Relaxed point defects in HfOs2Ta2W12Nb2 (C2/m)

Each is one defect in a periodic cell, named by the atoms that it adds and removes. Nearby atoms may have rearranged, and its site needn't be the most stable one. Unless it was free, the lattice is the bulk crystal's, which may come from another functional.

One Nb vacancy (Hf8Nb15Os16Ta16W96), relaxed in r2SCAN:
151
Lattice="0.3337 -6.3792 -6.3774 -0.3337 -6.3792 6.3774 -30.4715 -1.5948 -0.0017" pbc="T T T"
Hf -30.132 -7.971 -6.376
Ta -26.882 -7.969 -6.209
W -23.703 -7.973 -6.026
W -20.488 -7.974 -5.851
W -17.314 -7.967 -5.694
W -14.202 -7.94 -5.503
W -10.976 -7.969 -5.358
Nb -7.807 -7.968 -5.205
W -4.634 -7.971 -5.034
Os -1.407 -7.973 -4.865
Os -28.55 -9.564 -4.696
Os -28.549 -6.375 -4.696
W -25.319 -9.565 -4.526
W -25.321 -6.376 -4.526
W -22.155 -9.569 -4.358
W -22.143 -6.377 -4.358
W -18.993 -9.552 -4.185
W -18.99 -6.398 -4.176
W -15.818 -9.534 -4.021
W -12.656 -9.551 -3.863
W -12.682 -6.371 -3.864
W -9.486 -9.562 -3.68
W -9.501 -6.372 -3.681
W -6.262 -9.564 -3.511
W -6.263 -6.374 -3.51
Ta -3.079 -9.567 -3.356
Ta -3.08 -6.377 -3.356
Hf -30.299 -11.16 -3.187
Hf -30.299 -7.971 -3.187
Hf -30.299 -4.781 -3.187
Ta -27.049 -11.159 -3.017
Ta -27.046 -7.97 -3.017
Ta -27.048 -4.781 -3.018
W -23.865 -7.973 -2.863
W -23.867 -4.781 -2.862
W -20.643 -7.976 -2.692
W -20.65 -4.784 -2.693
W -17.488 -11.16 -2.501
W -17.467 -7.948 -2.535
W -17.478 -4.791 -2.514
W -14.356 -7.955 -2.382
W -14.356 -4.795 -2.386
W -11.133 -7.967 -2.197
W -11.132 -4.776 -2.195
W -7.973 -11.158 -2.015
W -7.976 -7.969 -2.014
W -7.976 -4.778 -2.014
W -4.807 -11.161 -1.847
W -4.809 -7.971 -1.848
W -4.81 -4.782 -1.848
Os -1.578 -11.162 -1.677
Os -1.578 -7.972 -1.677
Os -1.578 -4.783 -1.677
Os -28.722 -12.754 -1.507
Os -28.721 -9.564 -1.507
Os -28.723 -6.375 -1.508
Os -28.72 -3.185 -1.508
W -25.495 -12.755 -1.338
W -25.497 -9.565 -1.339
W -25.497 -6.375 -1.338
W -25.494 -3.186 -1.338
Nb -22.322 -12.757 -1.168
Nb -22.326 -9.57 -1.167
Nb -22.329 -6.379 -1.167
Nb -22.322 -3.188 -1.169
W -19.149 -12.765 -0.99
W -19.157 -9.572 -1.018
W -19.162 -6.376 -1.024
W -19.15 -3.179 -1.003
W -15.978 -6.374 -0.88
W -15.974 -9.574 -0.85
W -15.984 -3.177 -0.838
Nb -12.82 -12.751 -0.661
Nb -12.814 -9.56 -0.672
Nb -12.819 -6.371 -0.683
Nb -12.82 -3.182 -0.67
W -9.638 -9.562 -0.52
W -9.639 -6.372 -0.521
W -9.64 -3.183 -0.52
W -6.423 -9.564 -0.349
W -6.423 -6.374 -0.348
W -6.424 -3.185 -0.349
Ta -3.244 -12.756 -0.164
Ta -3.245 -9.567 -0.164
Ta -3.244 -6.377 -0.164
Ta -3.245 -3.187 -0.164
Hf -30.466 -11.16 0.001
Hf -30.466 -7.971 0.001
Hf -30.466 -4.781 0.001
Ta -27.215 -11.159 0.168
Ta -27.217 -7.969 0.168
Ta -27.217 -4.78 0.168
W -24.034 -11.162 0.354
W -24.037 -7.972 0.353
W -24.037 -4.783 0.353
W -20.812 -11.165 0.526
W -20.821 -7.975 0.526
W -20.821 -4.783 0.526
Nb -17.602 -11.221 0.736
Nb -17.655 -7.984 0.671
Nb -17.657 -4.78 0.678
W -14.508 -11.17 0.862
W -14.496 -7.965 0.853
W -14.498 -4.773 0.853
W -11.305 -11.156 1.019
W -11.302 -7.967 1.02
W -11.304 -4.777 1.02
Nb -8.14 -11.158 1.173
Nb -8.136 -7.967 1.173
Nb -8.136 -4.779 1.173
W -4.967 -11.161 1.343
W -4.965 -7.971 1.343
W -4.964 -4.781 1.342
Os -1.74 -11.162 1.512
Os -1.74 -7.973 1.512
Os -1.74 -4.783 1.512
Os -28.885 -9.564 1.682
Os -28.885 -6.374 1.682
W -25.653 -9.565 1.852
W -25.656 -6.376 1.852
W -22.49 -9.568 2.018
W -22.491 -6.378 2.019
W -19.331 -9.586 2.204
W -19.339 -6.378 2.205
W -16.131 -9.57 2.379
W -16.14 -6.369 2.368
W -12.981 -9.571 2.515
W -12.981 -6.371 2.514
W -9.818 -9.561 2.698
W -9.82 -6.372 2.697
W -6.594 -9.564 2.867
W -6.594 -6.374 2.868
Ta -3.412 -9.567 3.021
Ta -3.413 -6.377 3.021
Hf -30.633 -7.971 3.19
Ta -27.381 -7.97 3.361
W -24.198 -7.972 3.514
W -24.2 -4.783 3.514
W -20.973 -7.974 3.688
W -20.977 -4.784 3.686
W -17.822 -7.968 3.868
W -14.669 -7.967 4.017
W -14.665 -4.777 4.011
W -11.465 -7.966 4.181
W -11.462 -4.777 4.181
W -8.308 -7.968 4.363
W -5.141 -7.971 4.53
Os -1.911 -7.972 4.7
W -16.313 -6.392 5.539
W -9.973 -6.373 5.856
W -6.756 -6.374 6.029
